Relaxed structures from a DFT study of these cases:
- tricarbonyl(trimethylenemethane)ruthenium adsorbed on a full inhibitor layer of benzenethiol (bound by PhSH → C6H5* + S* + ½ H2; 1.9 per nm²) on bare Ru(0001)
- the reaction Ru(tmm)(CO)3 → Ru(tmm)(CO)2* + CO* (Ru(tmm)(CO)3 = tricarbonyl(trimethylenemethane)ruthenium) at a full inhibitor layer of benzenethiol (bound by PhSH → C6H5* + S* + ½ H2; 1.9 per nm²) on bare Ru(0001)
- the reaction [S]* + Ru(tmm)(CO)3 → [S]Ru(tmm)(CO)2* + CO (Ru(tmm)(CO)3 = tricarbonyl(trimethylenemethane)ruthenium) at a full inhibitor layer of benzenethiol (bound by PhSH → C6H5* + S* + ½ H2; 1.9 per nm²) on bare Ru(0001)
- the reaction Ru(tmm)(CO)3 → C7H5O3Ru* + H* (by C-H scission; Ru(tmm)(CO)3 = tricarbonyl(trimethylenemethane)ruthenium) at a full inhibitor layer of benzenethiol (bound by PhSH → C6H5* + S* + ½ H2; 1.9 per nm²) on bare Ru(0001)
- tricarbonyl(trimethylenemethane)ruthenium adsorbed on a full inhibitor layer of benzenethiol (bound by PhSH → C6H5* + S* + ½ H2; 1.9 per nm²), less one molecule per cell, on bare Ru(0001)
- the reaction Ru(tmm)(CO)3 → Ru(tmm)(CO)2* + CO* (Ru(tmm)(CO)3 = tricarbonyl(trimethylenemethane)ruthenium) at a full inhibitor layer of benzenethiol (bound by PhSH → C6H5* + S* + ½ H2; 1.9 per nm²), less one molecule per cell, on bare Ru(0001)

They can include metastable forms and reference structures, such as a clean host or a free molecule. Learned potentials proposed many of the starting structures, and made any amorphous part.

A slab (C25H21O3Ru101S3), relaxed in r2SCAN+rVV10 with the first 50 atoms held:
153
Lattice="13.485 0 0 -6.7425 11.6784 0 0 0 27.5" pbc="T T F"
Ru 0 1.557 6
Ru 2.697 1.557 6
Ru 5.394 1.557 6
Ru 8.091 1.557 6
Ru 10.788 1.557 6
Ru -1.349 3.893 6
Ru 1.348 3.893 6
Ru 4.045 3.893 6
Ru 6.742 3.893 6
Ru 9.439 3.893 6
Ru -2.697 6.229 6
Ru 0 6.229 6
Ru 2.697 6.229 6
Ru 5.394 6.229 6
Ru 8.091 6.229 6
Ru -4.046 8.564 6
Ru -1.349 8.564 6
Ru 1.348 8.564 6
Ru 4.045 8.564 6
Ru 6.742 8.564 6
Ru -5.394 10.9 6
Ru -2.697 10.9 6
Ru 0 10.9 6
Ru 2.697 10.9 6
Ru 5.394 10.9 6
Ru 1.348 0.779 8.126
Ru 4.045 0.779 8.126
Ru 6.742 0.779 8.126
Ru 9.439 0.779 8.126
Ru 12.136 0.779 8.126
Ru 0 3.114 8.126
Ru 2.697 3.114 8.126
Ru 5.394 3.114 8.126
Ru 8.091 3.114 8.126
Ru 10.788 3.114 8.126
Ru -1.349 5.45 8.126
Ru 1.348 5.45 8.126
Ru 4.045 5.45 8.126
Ru 6.742 5.45 8.126
Ru 9.439 5.45 8.126
Ru -2.697 7.786 8.126
Ru 0 7.786 8.126
Ru 2.697 7.786 8.126
Ru 5.394 7.786 8.126
Ru 8.091 7.786 8.126
Ru -4.046 10.121 8.126
Ru -1.349 10.121 8.126
Ru 1.348 10.121 8.126
Ru 4.045 10.121 8.126
Ru 6.742 10.121 8.126
Ru -0.006 1.568 10.228
Ru 2.692 1.561 10.219
Ru 5.394 1.568 10.237
Ru 8.095 1.558 10.235
Ru 10.787 1.55 10.216
Ru 6.741 3.889 10.239
Ru 9.434 3.895 10.235
Ru 0.013 6.221 10.234
Ru 2.684 6.23 10.248
Ru 5.391 6.225 10.249
Ru 8.09 6.23 10.235
Ru 1.347 8.548 10.245
Ru 4.028 8.55 10.234
Ru -1.342 8.568 10.242
Ru 6.747 8.571 10.241
Ru -0.007 10.897 10.23
Ru 2.701 10.893 10.239
Ru 5.41 10.895 10.232
Ru -1.351 3.906 10.253
Ru 1.355 3.891 10.253
Ru 4.045 3.872 10.266
Ru -2.706 6.228 10.252
Ru -4.045 8.567 10.253
Ru -5.392 10.884 10.279
Ru -2.708 10.889 10.27
Ru 1.279 0.78 12.308
Ru 4.066 0.79 12.317
Ru 6.763 0.762 12.298
Ru 9.452 0.785 12.312
Ru 12.119 0.796 12.285
Ru 0.003 3.117 12.276
Ru 5.427 3.122 12.345
Ru 8.095 3.116 12.325
Ru 10.781 3.09 12.288
Ru -1.323 5.412 12.333
Ru 4.017 5.437 12.274
Ru 6.777 5.436 12.295
Ru 1.388 5.456 12.296
Ru -0.003 7.741 12.347
Ru 8.078 7.802 12.28
Ru -2.727 7.851 12.348
Ru -1.311 10.128 12.337
Ru 1.363 10.128 12.289
Ru 4.034 10.105 12.293
Ru 2.689 3.11 12.354
Ru 9.446 5.439 12.367
Ru 5.419 7.698 12.352
Ru 2.651 7.756 12.392
Ru 6.705 10.072 12.368
Ru -4.06 10.169 12.41
C -2.929 6.031 13.993
C 3.81 8.296 13.991
S 0.117 10.929 14.047
C -4.127 11.53 14.031
S 10.81 1.597 14.052
S 6.799 3.946 14.06
C 1.373 0.535 14.395
C 3.822 0.574 14.426
C -1.719 5.336 14.43
C -3.027 7.421 14.427
C 4.876 7.393 14.386
C 3.962 9.69 14.402
C 1.35 1.962 14.475
C 2.567 2.726 14.529
C -0.522 6.096 14.55
C -0.537 7.534 14.521
C 6.2 7.918 14.471
C 6.423 9.354 14.542
C 3.79 1.99 14.578
C -1.835 8.169 14.577
C 5.279 10.189 14.626
H 4.668 6.366 14.678
H 4.672 0.032 14.819
H 0.418 2.444 14.779
H -1.765 4.309 14.772
H 7.004 7.256 14.782
H -3.966 7.824 14.792
H 3.114 10.247 14.784
H -6.224 11.67 14.764
H 0.393 5.602 14.875
H 4.675 2.489 14.953
H 2.544 3.719 14.963
H 0.307 8.061 14.955
H -1.896 9.182 14.955
H 7.358 9.686 14.98
H 5.377 11.192 15.017
H 8.768 2.06 15.771
H 6.479 1.222 15.902
Ru 6.817 4.009 16.441
C 7.765 5.628 16.634
C 8.592 2.642 16.669
C 5.073 4.686 16.682
C 6.319 1.835 16.783
O 8.37 6.586 16.847
O 3.993 5.038 16.884
H 9.459 3.106 17.124
C 0.802 10.261 17.248
O 1.888 10.564 17.248
H 5.403 1.661 17.335
C 7.462 2.331 17.479
C 7.164 3.297 18.498
H 7.984 3.797 18.998
H 6.257 3.179 19.078

A slab (C24H21O2Ru101S3), relaxed in r2SCAN+rVV10 with the first 50 atoms held:
151
Lattice="13.485 0 0 -6.7425 11.6784 0 0 0 27.5" pbc="T T F"
Ru 0 1.557 6
Ru 2.697 1.557 6
Ru 5.394 1.557 6
Ru 8.091 1.557 6
Ru 10.788 1.557 6
Ru -1.349 3.893 6
Ru 1.348 3.893 6
Ru 4.045 3.893 6
Ru 6.742 3.893 6
Ru 9.439 3.893 6
Ru -2.697 6.229 6
Ru 0 6.229 6
Ru 2.697 6.229 6
Ru 5.394 6.229 6
Ru 8.091 6.229 6
Ru -4.046 8.564 6
Ru -1.349 8.564 6
Ru 1.348 8.564 6
Ru 4.045 8.564 6
Ru 6.742 8.564 6
Ru -5.394 10.9 6
Ru -2.697 10.9 6
Ru 0 10.9 6
Ru 2.697 10.9 6
Ru 5.394 10.9 6
Ru 1.348 0.779 8.126
Ru 4.045 0.779 8.126
Ru 6.742 0.779 8.126
Ru 9.439 0.779 8.126
Ru 12.136 0.779 8.126
Ru 0 3.114 8.126
Ru 2.697 3.114 8.126
Ru 5.394 3.114 8.126
Ru 8.091 3.114 8.126
Ru 10.788 3.114 8.126
Ru -1.349 5.45 8.126
Ru 1.348 5.45 8.126
Ru 4.045 5.45 8.126
Ru 6.742 5.45 8.126
Ru 9.439 5.45 8.126
Ru -2.697 7.786 8.126
Ru 0 7.786 8.126
Ru 2.697 7.786 8.126
Ru 5.394 7.786 8.126
Ru 8.091 7.786 8.126
Ru -4.046 10.121 8.126
Ru -1.349 10.121 8.126
Ru 1.348 10.121 8.126
Ru 4.045 10.121 8.126
Ru 6.742 10.121 8.126
Ru 10.787 1.55 10.216
Ru -0.007 1.568 10.229
Ru 2.693 1.561 10.219
Ru 5.394 1.568 10.237
Ru 8.095 1.558 10.236
Ru 6.741 3.89 10.24
Ru 9.433 3.894 10.235
Ru 0.013 6.22 10.234
Ru 2.684 6.23 10.248
Ru 5.391 6.225 10.248
Ru 8.09 6.23 10.234
Ru 1.346 8.548 10.245
Ru -1.342 8.568 10.243
Ru 4.028 8.55 10.234
Ru 6.747 8.571 10.24
Ru -0.007 10.897 10.231
Ru 2.701 10.893 10.24
Ru 5.41 10.895 10.233
Ru -1.351 3.906 10.253
Ru 1.354 3.891 10.253
Ru 4.045 3.872 10.267
Ru -2.706 6.228 10.252
Ru -4.046 8.568 10.253
Ru -5.392 10.884 10.28
Ru -2.707 10.889 10.27
Ru 1.279 0.78 12.308
Ru 4.066 0.79 12.316
Ru 6.763 0.76 12.3
Ru 9.451 0.785 12.312
Ru 12.119 0.795 12.286
Ru 0.003 3.117 12.276
Ru 5.427 3.122 12.346
Ru 8.094 3.116 12.325
Ru 10.78 3.09 12.288
Ru -1.324 5.411 12.333
Ru 4.017 5.438 12.273
Ru 6.776 5.437 12.293
Ru 1.387 5.456 12.296
Ru -0.004 7.74 12.346
Ru 8.078 7.802 12.279
Ru -2.728 7.85 12.347
Ru -1.309 10.128 12.338
Ru 1.362 10.128 12.29
Ru 4.032 10.105 12.295
Ru 2.688 3.11 12.354
Ru 9.446 5.438 12.365
Ru 5.418 7.7 12.351
Ru 2.651 7.754 12.392
Ru 6.705 10.072 12.369
Ru -4.06 10.169 12.41
C -2.93 6.029 13.993
C 3.81 8.29 13.99
C -4.124 11.532 14.032
S 10.81 1.597 14.052
S 6.799 3.951 14.059
S 0.12 10.927 14.053
C 1.374 0.536 14.395
C 3.823 0.58 14.426
C -1.719 5.336 14.43
C -3.03 7.418 14.425
C 4.878 7.39 14.384
C 3.959 9.686 14.401
C 1.348 1.963 14.475
C 2.563 2.728 14.53
C -0.523 6.097 14.549
C -0.54 7.535 14.52
C 6.201 7.918 14.467
C 6.421 9.354 14.538
C 3.788 1.996 14.581
C -1.839 8.169 14.572
C 5.276 10.188 14.622
H 4.674 6.362 14.675
H 4.677 0.041 14.815
H 0.415 2.442 14.778
H -1.762 4.309 14.772
H 7.006 7.257 14.776
H -3.969 7.82 14.789
H 3.111 10.236 14.793
H -6.221 11.668 14.763
H 0.392 5.605 14.875
H -1.903 9.183 14.946
H 4.672 2.497 14.956
H 2.537 3.723 14.963
H 0.303 8.064 14.955
H 7.355 9.688 14.978
H 5.373 11.191 15.014
H 8.779 2.097 15.779
H 6.494 1.241 15.912
Ru 6.815 4.033 16.439
C 7.757 5.656 16.633
C 8.597 2.68 16.675
C 5.063 4.695 16.675
C 6.329 1.859 16.788
O 8.362 6.613 16.849
O 3.979 5.036 16.874
H 9.46 3.152 17.13
H 5.413 1.685 17.34
C 7.468 2.363 17.484
C 7.163 3.331 18.499
H 7.979 3.838 18.998
H 6.256 3.211 19.079

A slab (C25H21O3Ru101S3), relaxed in r2SCAN+rVV10 with the first 50 atoms held:
153
Lattice="13.485 0 0 -6.7425 11.6784 0 0 0 27.5" pbc="T T F"
Ru 0 1.557 6
Ru 2.697 1.557 6
Ru 5.394 1.557 6
Ru 8.091 1.557 6
Ru 10.788 1.557 6
Ru -1.349 3.893 6
Ru 1.348 3.893 6
Ru 4.045 3.893 6
Ru 6.742 3.893 6
Ru 9.439 3.893 6
Ru -2.697 6.229 6
Ru 0 6.229 6
Ru 2.697 6.229 6
Ru 5.394 6.229 6
Ru 8.091 6.229 6
Ru -4.046 8.564 6
Ru -1.349 8.564 6
Ru 1.348 8.564 6
Ru 4.045 8.564 6
Ru 6.742 8.564 6
Ru -5.394 10.9 6
Ru -2.697 10.9 6
Ru 0 10.9 6
Ru 2.697 10.9 6
Ru 5.394 10.9 6
Ru 1.348 0.779 8.126
Ru 4.045 0.779 8.126
Ru 6.742 0.779 8.126
Ru 9.439 0.779 8.126
Ru 12.136 0.779 8.126
Ru 0 3.114 8.126
Ru 2.697 3.114 8.126
Ru 5.394 3.114 8.126
Ru 8.091 3.114 8.126
Ru 10.788 3.114 8.126
Ru -1.349 5.45 8.126
Ru 1.348 5.45 8.126
Ru 4.045 5.45 8.126
Ru 6.742 5.45 8.126
Ru 9.439 5.45 8.126
Ru -2.697 7.786 8.126
Ru 0 7.786 8.126
Ru 2.697 7.786 8.126
Ru 5.394 7.786 8.126
Ru 8.091 7.786 8.126
Ru -4.046 10.121 8.126
Ru -1.349 10.121 8.126
Ru 1.348 10.121 8.126
Ru 4.045 10.121 8.126
Ru 6.742 10.121 8.126
Ru 8.091 1.543 10.23
Ru 10.789 1.557 10.219
Ru 1.35 3.9 10.241
Ru 4.032 3.9 10.248
Ru 6.738 3.893 10.232
Ru 9.44 3.896 10.238
Ru -2.7 6.222 10.226
Ru 2.699 6.24 10.23
Ru 8.099 6.23 10.237
Ru 5.385 6.257 10.246
Ru -4.032 8.542 10.228
Ru -1.356 8.57 10.246
Ru 4.042 8.557 10.225
Ru -5.381 10.904 10.241
Ru -2.699 10.894 10.236
Ru 0 10.899 10.221
Ru 2.708 10.887 10.239
Ru 5.398 10.895 10.245
Ru 0.002 1.566 10.253
Ru 2.692 1.567 10.259
Ru 5.398 1.55 10.257
Ru -1.354 3.904 10.258
Ru -0.024 6.23 10.252
Ru 1.376 8.533 10.254
Ru 6.739 8.566 10.277
Ru 1.319 0.771 12.336
Ru 4.036 0.766 12.306
Ru 9.488 0.772 12.342
Ru 12.114 0.786 12.286
Ru 0.014 3.114 12.319
Ru 5.427 3.072 12.296
Ru 10.801 3.1 12.301
Ru 8.07 3.17 12.315
Ru 4.088 5.446 12.328
Ru 6.774 5.437 12.282
Ru -1.393 5.461 12.316
Ru -2.711 7.813 12.335
Ru -0.007 7.801 12.312
Ru 8.099 7.843 12.277
Ru -4.03 10.142 12.303
Ru -1.327 10.112 12.299
Ru 1.351 10.14 12.281
Ru 4.046 10.115 12.31
Ru 6.778 10.135 12.281
Ru 6.73 0.733 12.354
Ru 2.678 3.098 12.369
Ru 1.256 5.443 12.374
Ru 9.389 5.434 12.483
Ru 5.441 7.796 12.464
Ru 2.759 7.735 12.618
H 8.031 1.609 13.289
C 4.02 3.884 13.664
C -3.047 6.288 14.012
H 5.931 7.087 13.977
C 1.433 7.283 13.986
C -4.244 11.224 14.026
S 10.867 1.594 14.064
S 7.948 4.621 14.106
C 4.092 8.481 14.06
S 0.015 10.814 14.06
C 1.071 4.471 14.196
H -4.48 7.937 14.328
H 7.1 10.732 14.291
O 4.865 3.386 14.435
C -5.595 11.5 14.433
C -3.454 7.57 14.508
O 0.429 7.766 14.496
H 2.91 10.288 14.46
O 0.327 3.588 14.563
H -1.848 4.548 14.57
Ru 2.612 5.683 14.577
H -2.184 11.619 14.629
C 3.523 0.244 14.737
C -2.017 5.61 14.738
C 3.852 9.779 14.661
C 5.086 7.61 14.801
H 5.317 5.478 15.295
C 0.861 0.797 15.409
C 4.599 6.29 15.362
C -2.778 8.174 15.591
H -0.172 0.991 15.674
C 3.214 1.168 15.734
C 4.633 10.286 15.685
C -1.405 6.215 15.827
C 5.963 8.286 15.769
H -3.113 9.145 15.941
C 1.891 1.471 16.045
H 2.616 8.068 16.118
H 4.359 11.236 16.128
C -1.764 7.502 16.238
H 6.747 7.682 16.217
C 5.732 9.559 16.189
H 4.026 1.646 16.267
H 3.87 3.965 16.402
H -0.651 5.66 16.375
C 3.584 6.126 16.365
C 2.483 7.024 16.369
C 3.154 4.766 16.523
H 1.659 2.216 16.795
H 1.627 6.79 16.99
H 6.356 9.993 16.962
H -1.259 7.963 17.078
H 2.307 4.58 17.172

A slab (C19H16O3Ru101S2), relaxed in r2SCAN+rVV10 with the first 50 atoms held:
141
Lattice="13.485 0 0 -6.7425 11.6784 0 0 0 25" pbc="T T F"
Ru 0 1.557 6
Ru 2.697 1.557 6
Ru 5.394 1.557 6
Ru 8.091 1.557 6
Ru 10.788 1.557 6
Ru -1.349 3.893 6
Ru 1.348 3.893 6
Ru 4.045 3.893 6
Ru 6.742 3.893 6
Ru 9.439 3.893 6
Ru -2.697 6.229 6
Ru 0 6.229 6
Ru 2.697 6.229 6
Ru 5.394 6.229 6
Ru 8.091 6.229 6
Ru -4.046 8.564 6
Ru -1.349 8.564 6
Ru 1.348 8.564 6
Ru 4.045 8.564 6
Ru 6.742 8.564 6
Ru -5.394 10.9 6
Ru -2.697 10.9 6
Ru 0 10.9 6
Ru 2.697 10.9 6
Ru 5.394 10.9 6
Ru 1.348 0.779 8.126
Ru 4.045 0.779 8.126
Ru 6.742 0.779 8.126
Ru 9.439 0.779 8.126
Ru 12.136 0.779 8.126
Ru 0 3.114 8.126
Ru 2.697 3.114 8.126
Ru 5.394 3.114 8.126
Ru 8.091 3.114 8.126
Ru 10.788 3.114 8.126
Ru -1.349 5.45 8.126
Ru 1.348 5.45 8.126
Ru 4.045 5.45 8.126
Ru 6.742 5.45 8.126
Ru 9.439 5.45 8.126
Ru -2.697 7.786 8.126
Ru 0 7.786 8.126
Ru 2.697 7.786 8.126
Ru 5.394 7.786 8.126
Ru 8.091 7.786 8.126
Ru -4.046 10.121 8.126
Ru -1.349 10.121 8.126
Ru 1.348 10.121 8.126
Ru 4.045 10.121 8.126
Ru 6.742 10.121 8.126
Ru 10.785 1.542 10.234
Ru -0.01 1.57 10.237
Ru 2.698 1.556 10.224
Ru 5.402 1.575 10.24
Ru 8.095 1.552 10.248
Ru 4.039 3.883 10.247
Ru 6.743 3.899 10.238
Ru 9.437 3.894 10.238
Ru 2.698 6.234 10.246
Ru 5.395 6.225 10.234
Ru 8.085 6.233 10.244
Ru -4.044 8.556 10.234
Ru -1.344 8.574 10.228
Ru 4.034 8.569 10.219
Ru 6.742 8.581 10.245
Ru -5.387 10.896 10.25
Ru -0.009 10.902 10.242
Ru 5.4 10.891 10.232
Ru -1.349 3.901 10.265
Ru 1.356 3.886 10.262
Ru -2.698 6.218 10.25
Ru 0.01 6.226 10.259
Ru 1.334 8.568 10.259
Ru -2.707 10.892 10.254
Ru 2.709 10.896 10.26
Ru 1.279 0.784 12.335
Ru 4.097 0.777 12.316
Ru 6.758 0.752 12.274
Ru 9.419 0.788 12.335
Ru 12.12 0.765 12.31
Ru -0.004 3.102 12.28
Ru 2.701 3.067 12.337
Ru 5.418 3.138 12.335
Ru 8.1 3.123 12.326
Ru 10.779 3.09 12.308
Ru 1.374 5.419 12.329
Ru 4.087 5.459 12.339
Ru 6.765 5.452 12.325
Ru -2.721 7.847 12.328
Ru -0.046 7.767 12.333
Ru 2.689 7.805 12.336
Ru 5.442 7.752 12.341
Ru 8.082 7.83 12.29
Ru -1.322 10.13 12.277
Ru 6.718 10.139 12.284
Ru 1.316 10.165 12.328
Ru -1.331 5.405 12.367
Ru 9.427 5.462 12.356
Ru -4.052 10.143 12.355
Ru 4.056 10.071 12.427
C 3.006 6.399 13.821
C -3.045 6.155 13.99
C 2.848 9.635 13.998
C -4.076 11.377 14.013
S 10.799 1.548 14.059
S 6.783 3.92 14.064
C 6.097 8.157 14.135
C 1.402 0.318 14.401
C 3.869 0.425 14.421
O 2.159 5.68 14.412
C -3.055 7.556 14.404
C 1.344 1.743 14.493
C 2.554 2.537 14.516
C -1.904 5.387 14.465
C -0.555 7.482 14.506
C -1.797 8.221 14.502
O 1.853 10.174 14.489
C 3.799 1.835 14.592
C -0.671 6.047 14.624
Ru 4.074 8.101 14.609
H -3.963 8.039 14.746
O 7.156 8.275 14.701
H -6.175 11.388 14.742
H 0.414 2.209 14.82
H -2.037 4.369 14.81
H -1.779 9.261 14.823
H -2 11.571 14.785
H 2.505 3.536 14.937
H 0.319 7.961 14.938
H 4.669 2.368 14.955
H 0.175 5.498 15.009
H 4.255 5.859 16.321
C 4.769 6.812 16.299
H 5.849 6.786 16.373
H 2.142 7.032 16.376
C 2.677 7.973 16.36
C 4.716 9.224 16.424
H 2.095 8.877 16.489
H 5.794 9.285 16.516
H 4.161 10.147 16.546
C 4.059 7.986 16.693

A slab (C19H16O3Ru101S2), relaxed in r2SCAN+rVV10 with the first 50 atoms held:
141
Lattice="13.485 0 0 -6.7425 11.6784 0 0 0 25" pbc="T T F"
Ru 0 1.557 6
Ru 2.697 1.557 6
Ru 5.394 1.557 6
Ru 8.091 1.557 6
Ru 10.788 1.557 6
Ru -1.349 3.893 6
Ru 1.348 3.893 6
Ru 4.045 3.893 6
Ru 6.742 3.893 6
Ru 9.439 3.893 6
Ru -2.697 6.229 6
Ru 0 6.229 6
Ru 2.697 6.229 6
Ru 5.394 6.229 6
Ru 8.091 6.229 6
Ru -4.046 8.564 6
Ru -1.349 8.564 6
Ru 1.348 8.564 6
Ru 4.045 8.564 6
Ru 6.742 8.564 6
Ru -5.394 10.9 6
Ru -2.697 10.9 6
Ru 0 10.9 6
Ru 2.697 10.9 6
Ru 5.394 10.9 6
Ru 1.348 0.779 8.126
Ru 4.045 0.779 8.126
Ru 6.742 0.779 8.126
Ru 9.439 0.779 8.126
Ru 12.136 0.779 8.126
Ru 0 3.114 8.126
Ru 2.697 3.114 8.126
Ru 5.394 3.114 8.126
Ru 8.091 3.114 8.126
Ru 10.788 3.114 8.126
Ru -1.349 5.45 8.126
Ru 1.348 5.45 8.126
Ru 4.045 5.45 8.126
Ru 6.742 5.45 8.126
Ru 9.439 5.45 8.126
Ru -2.697 7.786 8.126
Ru 0 7.786 8.126
Ru 2.697 7.786 8.126
Ru 5.394 7.786 8.126
Ru 8.091 7.786 8.126
Ru -4.046 10.121 8.126
Ru -1.349 10.121 8.126
Ru 1.348 10.121 8.126
Ru 4.045 10.121 8.126
Ru 6.742 10.121 8.126
Ru 10.785 1.549 10.226
Ru -0.011 1.564 10.232
Ru 2.689 1.558 10.222
Ru 5.4 1.577 10.24
Ru 8.093 1.556 10.243
Ru 4.048 3.87 10.242
Ru 6.745 3.899 10.238
Ru 9.437 3.901 10.242
Ru -2.706 6.223 10.248
Ru 0.019 6.231 10.235
Ru 2.692 6.246 10.248
Ru 5.396 6.213 10.244
Ru -4.049 8.558 10.241
Ru -1.339 8.575 10.229
Ru 4.032 8.569 10.239
Ru -5.386 10.883 10.247
Ru -0.01 10.898 10.24
Ru 2.687 10.902 10.248
Ru 5.398 10.896 10.236
Ru -1.352 3.904 10.253
Ru 1.362 3.89 10.254
Ru 8.095 6.229 10.256
Ru 1.351 8.563 10.265
Ru 6.741 8.572 10.259
Ru -2.708 10.896 10.259
Ru 1.268 0.779 12.342
Ru 4.086 0.785 12.301
Ru 6.757 0.755 12.27
Ru 9.42 0.803 12.322
Ru 12.114 0.776 12.305
Ru 0.008 3.107 12.266
Ru 2.691 3.078 12.34
Ru 5.43 3.129 12.328
Ru 8.099 3.129 12.322
Ru 10.782 3.102 12.306
Ru -1.315 5.409 12.333
Ru 1.347 5.439 12.281
Ru 4.016 5.402 12.298
Ru 6.775 5.457 12.322
Ru 5.386 7.73 12.318
Ru -2.71 7.85 12.328
Ru -0.016 7.769 12.329
Ru 8.085 7.823 12.318
Ru -1.324 10.134 12.277
Ru 1.316 10.17 12.327
Ru 9.46 5.455 12.387
Ru 4.036 10.125 12.369
Ru -4.008 10.15 12.365
Ru 6.683 10.166 12.363
Ru 2.725 7.775 12.463
C 6.382 8.677 13.806
C -2.881 6.1 13.998
C 3.575 6.792 14.022
C 2.884 9.821 14.024
C -4.045 11.413 14.012
S 10.794 1.573 14.058
S 6.784 3.928 14.062
C 1.409 0.295 14.402
C 3.87 0.515 14.411
C -1.682 5.378 14.428
C -2.93 7.504 14.412
O 7.456 8.398 14.393
C 1.284 1.717 14.488
C 2.462 2.566 14.518
O 3.539 5.649 14.48
C -0.459 6.104 14.522
C -0.427 7.545 14.494
C -1.703 8.219 14.51
O 1.836 10.262 14.491
C 3.735 1.926 14.586
Ru 4.341 8.566 14.618
H -6.138 11.327 14.745
H 4.762 0.023 14.786
H 0.336 2.137 14.822
H -1.749 4.357 14.785
H -3.849 7.944 14.777
H -1.73 9.256 14.841
H 4.58 2.499 14.948
H 0.44 5.581 14.85
H 0.428 8.055 14.927
H 2.374 3.557 14.951
H 6.38 7.453 16.229
C 5.301 7.4 16.287
C 5.118 9.802 16.32
H 6.196 9.91 16.312
H 4.862 6.416 16.391
H 4.532 10.705 16.449
C 3.152 8.425 16.493
H 2.691 7.452 16.619
H 2.515 9.288 16.644
C 4.56 8.543 16.695

A slab (C19H16O3Ru101S2), relaxed in r2SCAN+rVV10 with the first 50 atoms held:
141
Lattice="13.485 0 0 -6.7425 11.6784 0 0 0 25" pbc="T T F"
Ru 0 1.557 6
Ru 2.697 1.557 6
Ru 5.394 1.557 6
Ru 8.091 1.557 6
Ru 10.788 1.557 6
Ru -1.349 3.893 6
Ru 1.348 3.893 6
Ru 4.045 3.893 6
Ru 6.742 3.893 6
Ru 9.439 3.893 6
Ru -2.697 6.229 6
Ru 0 6.229 6
Ru 2.697 6.229 6
Ru 5.394 6.229 6
Ru 8.091 6.229 6
Ru -4.046 8.564 6
Ru -1.349 8.564 6
Ru 1.348 8.564 6
Ru 4.045 8.564 6
Ru 6.742 8.564 6
Ru -5.394 10.9 6
Ru -2.697 10.9 6
Ru 0 10.9 6
Ru 2.697 10.9 6
Ru 5.394 10.9 6
Ru 1.348 0.779 8.126
Ru 4.045 0.779 8.126
Ru 6.742 0.779 8.126
Ru 9.439 0.779 8.126
Ru 12.136 0.779 8.126
Ru 0 3.114 8.126
Ru 2.697 3.114 8.126
Ru 5.394 3.114 8.126
Ru 8.091 3.114 8.126
Ru 10.788 3.114 8.126
Ru -1.349 5.45 8.126
Ru 1.348 5.45 8.126
Ru 4.045 5.45 8.126
Ru 6.742 5.45 8.126
Ru 9.439 5.45 8.126
Ru -2.697 7.786 8.126
Ru 0 7.786 8.126
Ru 2.697 7.786 8.126
Ru 5.394 7.786 8.126
Ru 8.091 7.786 8.126
Ru -4.046 10.121 8.126
Ru -1.349 10.121 8.126
Ru 1.348 10.121 8.126
Ru 4.045 10.121 8.126
Ru 6.742 10.121 8.126
Ru 8.096 1.544 10.243
Ru 10.787 1.55 10.229
Ru -0.011 1.572 10.237
Ru 2.697 1.563 10.224
Ru 5.399 1.568 10.237
Ru 6.741 3.893 10.233
Ru 9.437 3.891 10.235
Ru 2.709 6.229 10.237
Ru 5.397 6.222 10.228
Ru 8.087 6.235 10.241
Ru -4.039 8.56 10.244
Ru -1.34 8.572 10.231
Ru 1.328 8.564 10.248
Ru 4.031 8.58 10.2
Ru 6.754 8.585 10.238
Ru -5.385 10.897 10.249
Ru 5.393 10.892 10.24
Ru -1.351 3.9 10.268
Ru 1.354 3.889 10.266
Ru 4.039 3.894 10.262
Ru -2.7 6.221 10.253
Ru 0.008 6.225 10.256
Ru -2.704 10.894 10.262
Ru -0.003 10.901 10.267
Ru 2.699 10.904 10.25
Ru 1.276 0.792 12.332
Ru 4.069 0.792 12.314
Ru 6.761 0.773 12.346
Ru 9.437 0.768 12.339
Ru 12.12 0.756 12.307
Ru -0.004 3.111 12.282
Ru 2.696 3.077 12.346
Ru 5.419 3.129 12.333
Ru 8.096 3.117 12.32
Ru 10.775 3.082 12.314
Ru 1.378 5.436 12.334
Ru 6.762 5.436 12.306
Ru 9.421 5.454 12.344
Ru -0.034 7.751 12.334
Ru 2.69 7.831 12.293
Ru 5.438 7.779 12.273
Ru 8.073 7.832 12.303
Ru 4.04 10.083 12.329
Ru 6.716 10.141 12.281
Ru -1.334 5.407 12.368
Ru 4.081 5.484 12.358
Ru -2.724 7.855 12.351
Ru -1.336 10.108 12.36
Ru 1.396 10.107 12.36
Ru -4.065 10.153 12.377
C 0.074 10.894 13.72
C 2.953 6.483 13.875
C -3.083 6.121 13.992
C -4.13 11.424 14.018
S 10.805 1.527 14.063
S 6.784 3.91 14.058
C 6.09 7.875 14.186
C 1.335 0.34 14.399
C 3.797 0.503 14.423
O 2.105 5.771 14.448
C -3.131 7.514 14.414
C 1.247 1.766 14.483
C 2.441 2.587 14.526
C -1.926 5.376 14.465
C -0.635 7.5 14.504
Ru 4.159 8.091 14.49
C -1.897 8.215 14.515
C 3.695 1.913 14.6
C -0.714 6.069 14.64
O 7.2 7.874 14.656
H -6.239 11.398 14.725
H 0.304 2.211 14.801
H -2.039 4.355 14.808
H -4.052 7.967 14.756
H -2.076 11.673 14.823
H 2.367 3.585 14.943
H 0.227 8.008 14.924
H -1.904 9.241 14.87
O 0.037 10.881 14.923
H 4.556 2.458 14.968
H 0.142 5.543 15.033
H 2.076 9.585 15.744
H 4.286 10.606 15.773
C 2.548 8.633 15.956
C 4.716 9.636 15.996
H 1.898 7.789 16.158
H 5.772 9.613 16.24
C 4.454 7.302 16.544
C 3.867 8.6 16.491
H 3.817 6.448 16.741
H 5.501 7.198 16.799
